Relaxed structures: amorphous SiO2/HfO2 with an oxide layer of 75% Bi and 25% Ge

Each slab has the added oxide between SiO2 below and HfO2 above. Learned potentials melted, quenched and relaxed it. DFT then relaxed only its middle, for up to 12 steps.

A slab (Bi6Ge2Hf24O109Si24), relaxed in r2SCAN:
165
Lattice="10.5 0 0 0 10.5 0 0 0 30" pbc="T T F"
O 6.931 1.698 5.437
O 6.355 4.455 5.666
O 7.755 9.486 5.661
O 8.863 3.273 5.786
O 6.727 7.056 5.936
O 9.401 7.14 6.024
Si 7.271 3.165 6.081
Si 6.895 0.259 6.238
O 5.298 10.439 6.24
O 0.881 2.665 6.274
Si 8.002 7.991 6.322
O 4.234 6.1 6.351
Si 5.842 5.8 6.481
O 1.516 6.285 6.489
O 3.029 1.208 6.858
Si 10.006 3.238 6.923
O 3.01 3.944 6.881
Si 10.464 6.344 7.03
Si 2.876 5.554 7.074
Si 2.219 2.569 7.192
Si 4.367 0.51 7.444
O 10.113 4.796 7.369
O 7.133 3.147 7.693
O 7.339 0.576 7.797
O 8.03 8.326 7.907
O 6.109 5.636 8.069
O 9.803 2.257 8.241
O 5.075 1.674 8.346
O 4.183 9.731 8.406
O 0.81 10.469 8.417
O 10.271 7.116 8.454
Si 6.678 1.872 8.564
O 2.779 5.827 8.674
O 1.797 2.549 8.772
Si 0.545 1.389 8.948
Si 8.895 7.682 9.112
Si 6.253 6.342 9.497
O 7.839 6.589 9.739
O 5.308 7.659 9.655
Si 4.148 8.826 9.71
O 2.675 8.151 9.834
Si 2.358 6.591 10.011
O 7.017 1.997 10.117
O 0.891 6.007 10.38
O 9.358 8.429 10.509
O 0.196 1.403 10.569
O 5.826 5.254 10.639
O 4.407 9.708 11.063
O 9.889 3.829 11.308
O 3.175 6.293 11.429
Si 0.125 5.227 11.532
Si 7.078 1.896 11.705
Si 10.057 2.242 11.723
Si 9.076 7.804 11.972
Si 5.627 4.602 12.065
O 8.588 1.733 12.2
O 9.55 6.245 12.171
O 6.264 0.636 12.302
O 6.496 3.279 12.346
O 7.49 7.93 12.275
O 4.073 4.118 12.379
Si 4.895 10.287 12.463
O 1.344 4.84 12.607
Si 2.92 5.261 12.624
O 3.828 0.839 13.134
O 0.452 2.097 13.075
O 9.879 8.541 13.206
O 5.883 5.632 13.337
O 5.121 9.128 13.604
Bi 6.507 7.582 14.015
O 3.147 5.692 14.191
Si 3.272 1.391 14.533
O 2.712 2.921 14.554
Bi 0.594 3.396 14.601
Si 9.934 8.433 14.81
O 2.056 0.461 15.034
Bi 4.588 4.432 15.122
O 1.012 8.436 15.323
O 9.392 6.991 15.399
O 9.031 9.645 15.436
O 4.457 1.499 15.682
O 10.303 2.05 15.986
O 4.955 6.414 16.099
Bi 5.779 0.012 16.235
Ge 1.86 9.724 16.202
O 7.792 4.378 16.586
Bi 2.021 6.176 16.601
Hf 9.245 0.663 16.738
O 7.314 1.458 16.78
O 3.383 9.26 16.899
O 3.302 4.508 16.998
Hf 8.946 5.929 17.035
O 0.28 4.983 17.305
O 0.519 10.135 17.284
O 7.31 7.174 17.451
Ge 5.75 6.339 17.636
Hf 7.291 3.232 18.137
O 5.757 4.721 18.304
O 8.75 9.854 18.439
O 5.623 10.003 18.364
O 9.141 2.131 18.53
O 2.07 7.224 18.487
O 5.468 2.287 18.578
O 9.559 7.234 18.576
O 1.949 2.879 18.668
Hf 3.867 3.638 18.845
O 5.284 7.493 18.848
Hf 0.129 3.621 18.986
Hf 3.788 8.902 19.029
O 8.623 4.746 19.055
Hf 7.153 8.756 19.082
Hf 0.13 8.963 19.06
O 1.967 9.627 19.192
O 3.469 5.116 19.969
O 0.459 5.147 20.24
Bi 2.024 1.05 20.27
Hf 5.568 1.186 20.314
O 4.039 10.425 20.333
Hf 8.864 1.091 20.371
Hf 9.211 6.285 20.359
Hf 2.144 6.429 20.39
O 7.181 10.348 20.453
O 10.399 10.346 20.458
O 7.281 2.493 20.608
O 7.62 7.607 20.61
O 0.001 2.522 20.736
O 3.931 2.53 20.698
O 0.263 7.68 20.765
O 3.486 7.866 20.779
O 2.01 1.328 22.447
O 5.512 1.329 22.447
O 9.008 1.323 22.444
O 2.004 6.577 22.445
O 5.51 6.579 22.442
O 9.013 6.572 22.443
O 9.009 3.848 22.639
O 2.01 3.853 22.636
O 5.509 3.855 22.633
O 2.01 9.103 22.636
O 5.509 9.105 22.634
O 9.011 9.1 22.636
Hf 0.26 2.735 22.928
Hf 3.759 2.738 22.928
Hf 7.258 2.735 22.929
Hf 0.259 7.983 22.929
Hf 3.758 7.989 22.925
Hf 7.259 7.987 22.924
Hf 2.01 0.07 24.029
Hf 5.511 0.071 24.027
Hf 9.01 0.069 24.027
Hf 2.009 5.321 24.027
Hf 5.51 5.322 24.024
Hf 9.01 5.32 24.027
O 0.257 1.36 24.399
O 3.76 1.363 24.399
O 7.26 1.362 24.403
O 0.257 6.611 24.404
O 3.758 6.613 24.395
O 7.259 6.614 24.395
O 0.261 4.17 24.454
O 3.76 4.172 24.453
O 7.256 4.173 24.454
O 0.26 9.419 24.455
O 3.761 9.421 24.455
O 7.258 9.421 24.45

A slab (Bi6Ge2Hf24O109Si24), relaxed in r2SCAN:
165
Lattice="10.5 0 0 0 10.5 0 0 0 30" pbc="T T F"
O 0.493 5.216 5.359
O 2.573 7.153 5.546
O 10.473 7.84 5.801
O 10.097 2.412 5.962
Si 1.056 6.641 5.984
O 5.292 7.533 6.066
O 3.752 9.564 6.098
O 7.954 8.522 6.212
Si 0.107 3.94 6.351
O 7.368 5.939 6.426
Si 3.743 7.962 6.399
O 5.491 1.182 6.565
Si 6.806 7.455 6.682
O 10.063 10.273 6.689
O 2.925 1.389 6.837
Si 9.496 8.738 6.754
Si 4.159 0.345 6.991
O 8.011 1.134 7.098
Si 9.605 1.288 7.07
O 1.523 3.655 7.055
O 6.892 3.44 7.219
O 9.396 4.462 7.288
Si 6.64 1.864 7.496
Si 7.82 4.749 7.452
O 1.114 6.364 7.576
Si 2.595 2.684 7.728
O 3.906 3.559 8.047
O 3.295 7.754 7.963
O 6.683 7.696 8.294
O 9.544 8.254 8.315
O 5.128 5.672 8.515
O 4.412 10.347 8.527
O 10.08 1.79 8.564
Si 2.109 6.927 8.708
O 7.615 5.301 8.97
O 6.284 1.548 9.061
O 2.072 2.208 9.164
Si 4.027 4.717 9.168
Si 6.416 6.373 9.178
O 2.708 5.627 9.396
Si 5.434 0.306 9.738
Si 10.044 7.649 9.708
O 1.204 7.874 9.721
Si 0.553 2.215 9.77
O 9.963 6.103 10.119
O 10.425 3.618 10.204
O 6.496 9.68 10.281
O 4.392 4.208 10.643
O 8.885 8.396 10.575
O 6.521 7.034 10.682
O 4.506 0.692 11.006
Si 7.299 8.462 10.98
O 0.669 1.371 11.12
Si 10.465 4.931 11.119
O 1.479 5.132 11.653
Bi 3.017 3.794 12.219
O 10.135 9.899 12.279
O 9.524 4.843 12.446
Si 0.756 0.534 12.498
O 2.226 10.33 12.549
Ge 4.032 10.426 12.541
O 4.374 8.692 12.563
O 7.609 8.704 12.592
O 9.949 7.341 12.815
Bi 2.637 7.498 12.858
Si 9.229 8.782 12.992
O 3.446 5.502 13.364
Si 9.692 5.943 13.658
O 4.697 0.922 13.759
O 0.402 1.458 13.789
O 0.513 5.746 14.542
O 8.339 6.003 14.538
O 9.349 9.093 14.553
O 1.903 3.393 14.696
O 2.995 7.352 14.935
Bi 6.542 6.967 14.96
Si 1.274 1.955 15.126
O 2.35 0.79 15.299
Hf 2.334 5.311 15.283
O 7.975 0.59 15.623
O 4.078 4.418 15.845
Si 8.518 9.59 15.83
Bi 4.304 1.002 15.927
O 7.28 8.554 16.022
O 4.489 9.46 16.22
O 0.429 2.148 16.524
Bi 8.615 2.388 16.474
O 6.325 5.837 16.813
Hf 3.182 8.139 16.814
O 6.321 2.842 16.864
Ge 5.409 4.321 16.876
O 2.027 6.296 17.059
O 9.484 9.476 17.098
O 1.663 9.243 17.178
Si 0.316 9.39 18.022
O 2.86 1.277 18.269
O 8.246 1.48 18.325
O 4.424 7.621 18.384
O 2.329 4.119 18.634
O 10.323 4.217 18.576
O 5.065 4.293 18.639
Bi 6.351 9.372 18.572
O 7.641 7.52 18.734
O 0.259 0.357 18.79
O 5.403 0.875 18.816
Hf 1.281 2.358 18.789
O 7.618 4.277 18.776
Hf 1.093 5.784 18.832
O 0.121 7.89 18.762
Hf 6.533 2.52 19.134
Hf 6.56 5.947 19.189
Hf 3.742 0.755 20.045
O 2.699 9.515 20.046
O 7.932 9.668 19.993
Hf 9.218 0.71 20.205
Hf 3.66 4.208 20.219
Hf 9.07 4.196 20.229
O 2.589 6.109 20.159
Hf 9.088 7.806 20.231
Hf 3.701 7.869 20.294
O 2.583 2.43 20.48
O 10.464 2.456 20.515
O 7.896 2.432 20.606
O 5.128 2.652 20.648
O 7.926 5.947 20.635
O 5.135 5.997 20.647
O 10.414 5.97 20.573
O 5.233 9.302 20.555
O 10.235 9.452 20.811
O 4.011 0.733 22.323
O 9.262 0.73 22.319
O 4.011 4.237 22.326
O 9.263 4.231 22.315
O 4.011 7.733 22.326
O 9.26 7.731 22.316
O 1.291 0.73 22.523
O 6.541 0.729 22.51
O 1.292 4.228 22.52
O 6.541 4.229 22.511
O 1.291 7.731 22.521
O 6.538 7.727 22.517
Hf 0.178 2.479 22.805
Hf 5.426 2.479 22.801
Hf 0.179 5.979 22.801
Hf 5.424 5.977 22.809
Hf 0.177 9.479 22.804
Hf 5.426 9.479 22.803
Hf 2.765 0.729 23.911
Hf 8.012 0.727 23.901
Hf 2.764 4.229 23.912
Hf 8.014 4.227 23.9
Hf 2.764 7.73 23.913
Hf 8.015 7.726 23.902
O 1.619 2.48 24.337
O 4.061 2.483 24.277
O 6.868 2.477 24.324
O 9.309 2.482 24.275
O 1.618 5.98 24.332
O 4.061 5.98 24.287
O 6.869 5.975 24.33
O 9.31 5.977 24.273
O 1.62 9.48 24.336
O 4.063 9.482 24.282
O 6.869 9.48 24.325
O 9.31 9.476 24.276

A slab (Bi6Ge2Hf24O109Si24), relaxed in r2SCAN:
165
Lattice="10.5 0 0 0 10.5 0 0 0 30" pbc="T T F"
O 1.396 0.926 5.48
O 4.021 1.155 5.521
O 2.792 8.955 5.527
O 6.609 2.054 5.675
O 0.823 3.657 5.785
Si 2.76 0.124 5.94
O 9.337 1.757 5.927
O 4.731 3.863 6.05
O 4.261 6.503 5.977
Si 0.438 2.083 6.17
Si 5.057 2.26 6.208
O 1.676 6.366 6.374
Si 2.963 7.455 6.357
O 9.622 5.495 6.586
Si 7.914 2.068 6.68
Si 0.707 5.04 6.724
Si 5.08 5.308 6.775
O 6.716 5.609 6.788
O 8.079 3.522 7.384
Si 8.201 5.135 7.357
O 2.84 0.066 7.559
O 0.707 1.94 7.752
O 5.08 1.998 7.821
O 3.342 8.028 7.834
O 7.493 1.018 7.871
O 5.368 9.921 8.134
O 1.086 4.467 8.236
O 4.499 5.243 8.304
Si 3.788 9.513 8.328
Si 6.01 0.874 8.55
O 8.447 5.785 8.814
Si 0.792 3.009 8.955
O 9.968 2.876 9.844
O 8.968 8.206 9.756
Si 4.745 5.101 9.889
O 3.421 9.607 9.89
O 5.862 1.062 10.123
O 1.966 2.89 10.062
O 5.568 3.727 10.227
Si 8.82 6.628 10.151
O 9.315 0.324 10.283
O 0.833 9.089 10.39
O 5.445 6.408 10.481
O 3.333 5.017 10.659
Si 9.748 9.297 10.678
Si 9.227 1.838 10.816
O 10.251 6.141 10.805
Si 6.199 2.425 10.917
O 7.796 2.534 10.884
Si 2.256 9.576 10.989
Si 2.443 3.854 11.291
O 7.899 6.418 11.447
O 1.999 0.543 11.619
O 1.287 4.596 12.162
O 2.795 8.587 12.169
O 9.313 9.036 12.212
Si 10.435 5.465 12.257
O 9.774 1.839 12.391
O 3.212 2.954 12.386
Bi 6.141 6.654 12.415
O 5.823 2.156 12.453
O 9.292 4.396 12.663
O 6.052 4.694 13.217
Bi 2.16 1.481 13.402
Si 9.335 3.018 13.482
Si 6.272 3.153 13.643
O 10.426 6.493 13.556
Si 2.601 8.892 13.749
O 1.139 9.522 14.041
O 7.834 2.813 14.051
Bi 9.498 9.689 14.152
O 3.57 10.197 14.177
O 2.988 7.558 14.539
O 10.493 2.909 14.621
O 7.566 8.577 14.672
O 5.327 2.765 14.904
Si 10.276 6.331 15.167
O 9.231 5.163 15.677
O 1.127 5.573 15.757
O 7.325 0.632 15.876
O 10.032 7.789 15.859
O 6.293 5.65 16.041
Bi 4.662 4.359 16.068
Ge 6.995 9.381 16.065
Bi 3.802 0.255 16.338
Hf 0.274 3.736 16.497
Bi 2.721 7.046 16.57
O 5.315 9.279 16.611
O 2.472 9.227 16.895
O 8.952 2.685 16.953
O 1.973 2.916 16.99
O 9.498 10.415 16.963
Si 8.388 1.114 17.059
Hf 7.728 4.798 17.063
O 6.006 3.51 17.479
O 7.53 8.8 17.708
Hf 9.71 8.47 17.889
O 8.427 6.398 17.981
O 1.046 7.404 18.163
O 7.489 0.935 18.414
O 0.594 4.679 18.443
O 3.686 5.249 18.437
O 4.112 7.857 18.701
O 4.056 10.41 18.663
Hf 2.37 3.703 18.882
Hf 5.777 9.01 18.884
O 0.537 9.841 18.88
O 4.217 2.787 19.042
O 7.489 4.378 19.132
Hf 2.355 8.963 19.066
Ge 5.835 3.599 19.312
O 9.525 7.572 19.824
O 9.628 2.207 19.933
O 6.174 7.347 19.948
O 2.113 2.042 19.995
Hf 0.601 6.162 20.022
Hf 7.937 6.223 19.999
Hf 4.06 6.327 20.112
Hf 4.124 1.146 20.247
Hf 0.485 0.817 20.254
Hf 7.941 1.31 20.3
O 6.08 2.223 20.433
O 2.276 7.428 20.408
O 2.317 4.896 20.609
O 5.484 4.852 20.571
O 5.789 10.143 20.563
O 9.474 5.121 20.722
O 2.443 10.191 20.699
O 9.21 10.282 20.727
O 0.591 0.864 22.309
O 4.101 0.864 22.311
O 7.59 0.864 22.312
O 0.595 6.115 22.309
O 4.099 6.113 22.31
O 7.593 6.115 22.31
O 0.595 3.584 22.498
O 4.097 3.583 22.5
O 7.599 3.584 22.502
O 0.591 8.835 22.512
O 4.094 8.835 22.509
O 7.589 8.833 22.511
Hf 2.347 4.698 22.787
Hf 5.847 4.701 22.787
Hf 9.346 4.699 22.788
Hf 2.342 9.946 22.793
Hf 9.339 9.947 22.795
Hf 5.842 9.951 22.798
Hf 0.593 2.111 23.892
Hf 4.095 2.112 23.894
Hf 7.595 2.113 23.896
Hf 0.592 7.358 23.898
Hf 4.093 7.359 23.898
Hf 7.589 7.358 23.899
O 2.343 0.812 24.265
O 5.843 0.816 24.274
O 9.34 0.813 24.268
O 2.344 3.254 24.311
O 5.846 3.259 24.313
O 9.347 3.257 24.318
O 2.342 6.059 24.265
O 5.844 6.061 24.269
O 9.343 6.061 24.267
O 2.343 8.502 24.321
O 5.84 8.505 24.327
O 9.339 8.503 24.323

A slab (Bi6Ge2Hf24O109Si24), relaxed in r2SCAN:
165
Lattice="10.5 0 0 0 10.5 0 0 0 30" pbc="T T F"
O 1.267 0.123 5.48
O 0.49 7.967 5.585
O 6.557 0.323 5.675
O 2.345 2.781 5.652
O 9.202 10.196 5.721
O 3.813 0.568 5.792
O 9.549 5.747 5.973
Si 2.338 1.19 6.11
O 1.743 5.409 6.137
O 5.148 8.707 6.081
Si 0.176 9.542 6.052
O 7.135 4.186 6.298
Si 5.132 10.328 6.337
O 4.388 4.452 6.365
Si 0.481 6.482 6.37
O 7.004 6.656 6.394
Si 2.765 4.144 6.507
Si 7.849 10.387 6.605
Si 8.097 5.47 6.674
Si 6.256 7.944 7.012
Si 5.749 4.013 7.189
O 7.51 8.94 7.276
O 1.971 1.234 7.693
O 5.652 2.505 7.743
O 0.181 9.492 7.666
O 7.8 0.941 7.867
O 0.517 6.892 7.944
O 5.297 0.058 7.963
O 2.685 3.723 8.078
O 8.501 5.274 8.249
O 5.387 7.601 8.343
Si 6.307 1.23 8.514
O 5.978 4.854 8.579
Si 0.326 8.301 8.735
Si 2.272 2.344 8.823
Si 7.345 5.235 9.345
O 7.381 6.823 9.633
O 1.64 8.499 9.634
O 9.555 8.234 9.724
O 1.006 2.861 9.755
Si 6.039 7.689 9.836
O 3.256 1.625 9.937
O 6.549 1.688 10.055
O 6.305 9.219 10.356
O 7.544 4.178 10.525
Si 6.844 2.84 11.21
O 5.573 6.907 11.209
Si 1.709 8.612 11.242
Si 1.088 3.488 11.261
O 1.928 4.869 11.333
Si 9.289 8.344 11.317
Si 2.867 1.097 11.436
O 2.126 10.16 11.472
O 8.521 9.738 11.635
O 2.663 7.434 11.762
Si 6.909 9.755 11.81
O 5.507 3.364 11.925
O 10.205 3.707 12.035
O 8.345 7.166 11.96
O 0.262 8.44 11.979
O 1.9 2.289 12.074
O 8.003 2.415 12.277
Si 6.737 7.062 12.371
O 6.338 0.529 12.51
Si 2.384 5.985 12.475
O 3.939 0.975 12.594
O 6.474 8.575 12.937
Si 9.19 3.077 13.139
O 3.73 5.462 13.177
O 6.576 5.885 13.41
O 1.172 6.168 13.512
Bi 4.247 3.48 13.572
O 8.542 4.272 14.098
Bi 4.97 10.442 14.144
O 9.961 2.121 14.191
O 3.506 8.858 14.195
Bi 1.33 0.653 14.366
Si 7.144 4.952 14.582
O 5.931 3.899 14.992
O 3.272 1.191 15.128
Bi 0.447 6.065 15.428
O 1.101 9.156 15.538
O 1.073 4.112 15.666
Ge 2.747 8.435 15.699
O 7.23 5.72 15.981
O 2.32 6.806 16.232
O 0.747 1.042 16.39
Bi 10.132 2.849 16.509
O 8.593 0.4 16.818
Hf 5.834 4.707 17.124
Hf 10.21 9.696 17.121
O 4.123 3.374 17.165
O 9.205 8.013 17.174
O 3.683 8.775 17.155
Bi 3.774 1.222 17.417
O 7.182 3.607 17.974
O 4.134 5.721 18.235
O 1.001 3.04 18.296
O 5.783 1.377 18.431
O 1.293 8.909 18.359
O 6.553 6.128 18.487
Hf 2.812 7.43 18.536
Hf 7.742 0.642 18.572
O 1.553 5.795 18.632
O 6.955 9.202 18.645
Hf 2.861 4.097 18.749
Hf 8.133 7.413 18.737
O 9.105 5.479 18.769
O 9.56 10.134 19.078
O 8.977 2.228 19.236
O 3.195 2.119 19.299
Ge 8.291 3.959 19.401
O 4.351 7.683 19.896
Hf 0.431 2.414 20.129
Hf 5.445 5.872 20.139
O 9.636 7.578 20.128
O 4.439 4.081 20.162
Hf 0.223 5.798 20.169
Hf 0.474 9.215 20.19
Hf 5.654 9.259 20.231
Hf 5.033 1.962 20.278
O 4.28 0.158 20.451
O 1.222 0.568 20.62
O 6.894 0.556 20.628
O 1.696 4.047 20.613
O 9.693 4.053 20.638
O 6.984 4.222 20.585
O 1.708 7.524 20.575
O 6.877 7.485 20.655
O 0.499 2.286 22.284
O 5.745 2.291 22.289
O 0.491 5.79 22.287
O 5.743 5.785 22.274
O 0.492 9.28 22.289
O 5.746 9.281 22.282
O 3.023 2.284 22.483
O 8.272 2.288 22.477
O 3.017 5.785 22.476
O 8.27 5.788 22.486
O 3.02 9.283 22.477
O 8.271 9.289 22.49
Hf 1.908 0.534 22.768
Hf 7.159 0.538 22.773
Hf 1.907 4.035 22.767
Hf 7.156 4.038 22.767
Hf 1.902 7.535 22.771
Hf 7.158 7.537 22.767
Hf 4.492 2.285 23.872
Hf 9.743 2.287 23.866
Hf 4.493 5.784 23.859
Hf 9.741 5.787 23.875
Hf 4.492 9.282 23.865
Hf 9.743 9.286 23.876
O 0.536 0.537 24.239
O 5.785 0.534 24.24
O 0.536 4.038 24.239
O 5.786 4.042 24.239
O 0.535 7.537 24.249
O 5.784 7.531 24.235
O 3.345 0.533 24.295
O 8.596 0.543 24.301
O 3.345 4.036 24.293
O 8.594 4.035 24.296
O 3.344 7.535 24.292
O 8.593 7.538 24.301

A slab (Bi6Ge2Hf24O109Si24), relaxed in r2SCAN:
165
Lattice="10.5 0 0 0 10.5 0 0 0 30" pbc="T T F"
O 7.506 3.908 5.329
O 5.923 6.235 5.519
O 10.264 2.8 5.606
Si 8.931 3.667 6.115
Si 6.281 4.722 6.09
O 3.517 6.931 6.147
O 1.143 0.468 6.236
O 2.437 2.69 6.243
O 4.933 3.802 6.162
O 5.306 8.948 6.16
O 9.44 5.187 6.425
Si 5.055 7.336 6.384
O 4.754 1.205 6.454
Si 0.943 2.064 6.521
O 1.452 8.335 6.642
Si 3.985 2.627 6.791
O 1.377 5.684 6.967
Si 4.836 10.209 7.119
Si 2.263 7.018 7.151
Si 1.723 9.815 7.221
O 8.547 2.899 7.498
O 3.308 9.922 7.546
O 6.855 5.044 7.579
Si 10.419 5.594 7.646
O 5.298 7.05 7.971
O 0.447 2.175 8.091
O 3.798 2.827 8.395
O 10.167 6.987 8.423
O 5.816 10.239 8.425
Si 6.586 6.3 8.564
O 7.691 7.498 8.629
O 1.031 9.946 8.643
Si 9.658 3 8.676
O 2.628 7.058 8.731
O 8.671 9.949 8.695
O 10.247 4.505 8.828
Si 7.209 9.207 8.991
Si 10.112 9.811 9.497
Si 3.274 2.486 9.871
O 6.236 5.699 10.004
Si 10.158 6.891 10.085
O 2.289 1.196 10.206
O 9.099 3.032 10.232
Si 2.646 7.026 10.325
O 9.995 8.469 10.424
O 4.676 1.942 10.52
O 2.531 3.762 10.47
O 6.892 9.198 10.548
O 10.274 0.495 10.602
O 9.052 5.854 10.684
O 1.144 6.532 10.73
O 3.806 6.122 10.97
O 2.975 8.487 10.985
Si 1.141 0.99 11.325
Si 9.15 4.306 11.349
Si 5.367 5.854 11.352
Si 4.761 1.457 12.03
O 5.333 4.398 12.063
O 4.397 10.345 12.219
O 7.87 4.002 12.334
O 10.389 4.459 12.331
O 6 6.959 12.337
Si 3.061 9.388 12.306
O 1.635 10.22 12.34
O 0.997 2.165 12.362
O 6.268 1.853 12.527
Bi 1.947 4.029 12.509
Bi 6.668 8.95 12.578
Si 6.431 3.489 12.829
O 3.753 2.245 12.991
O 8.722 9.002 13.214
O 3.097 8.55 13.712
Bi 0.018 9.108 14.046
O 6.053 3.581 14.415
O 10.275 0.612 14.631
O 2.084 2.934 14.8
O 4.467 6.616 15.048
Si 4.037 8.096 15.022
Bi 4.202 2.148 15.135
O 5.171 9.283 15.132
Ge 0.972 1.751 15.337
O 2.249 0.486 15.723
O 6.383 0.815 15.986
Bi 8.232 1.883 15.994
Bi 5.818 5.094 16.147
O 4.201 3.761 16.55
O 3.229 8.41 16.492
O 0.364 8.787 16.548
Si 6.008 9.827 16.473
O 0.068 2.531 16.615
O 7.219 8.786 16.702
Ge 1.885 9.581 16.656
O 7.316 3.571 16.78
O 5.201 9.915 17.951
O 8.46 1.581 18.117
O 2.195 2.002 18.371
O 2.042 4.523 18.427
O 9.111 7.049 18.368
O 5.558 7.341 18.442
O 2.093 9.823 18.368
O 5.496 2.048 18.508
O 5.609 4.627 18.486
O 2.031 7.308 18.54
Hf 0.471 3.228 18.57
O 9.131 4.188 18.616
Hf 7.479 8.282 18.649
O 9.111 9.578 18.604
Hf 3.813 3.249 18.707
Hf 7.236 3.178 18.806
Hf 0.218 8.29 18.813
Hf 3.811 8.338 18.772
Hf 8.946 0.554 19.915
O 0.182 1.674 19.879
Hf 2.036 0.65 19.963
Hf 5.504 0.628 19.961
Hf 9.084 5.685 19.971
Hf 2.048 5.827 19.989
Hf 5.589 5.913 20.017
O 7.379 6.902 20.2
O 7.126 9.644 20.227
O 3.772 1.726 20.272
O 7.274 1.703 20.326
O 0.254 6.902 20.279
O 3.822 6.96 20.254
O 3.847 9.671 20.326
O 0.404 4.382 20.415
O 3.809 4.428 20.386
O 7.286 4.427 20.448
O 0.428 9.652 20.404
O 2.057 0.301 22.087
O 5.558 0.305 22.087
O 9.058 0.3 22.088
O 2.056 5.549 22.071
O 9.06 5.549 22.075
O 5.554 5.553 22.071
O 2.057 3.019 22.272
O 5.559 3.024 22.274
O 9.061 3.019 22.27
O 2.056 8.274 22.279
O 5.559 8.277 22.282
O 9.056 8.274 22.278
Hf 0.309 4.136 22.553
Hf 3.807 4.135 22.553
Hf 7.311 4.135 22.551
Hf 0.307 9.388 22.57
Hf 3.807 9.388 22.569
Hf 7.308 9.389 22.572
Hf 2.058 1.551 23.67
Hf 5.559 1.553 23.669
Hf 9.06 1.553 23.669
Hf 2.056 6.795 23.66
Hf 5.557 6.795 23.66
Hf 9.057 6.797 23.662
O 0.311 0.254 24.046
O 3.809 0.254 24.045
O 7.309 0.256 24.046
O 0.31 5.5 24.03
O 3.806 5.498 24.028
O 7.306 5.501 24.024
O 0.308 2.698 24.088
O 3.807 2.696 24.086
O 7.311 2.698 24.084
O 0.305 7.941 24.092
O 3.805 7.939 24.09
O 7.308 7.941 24.093
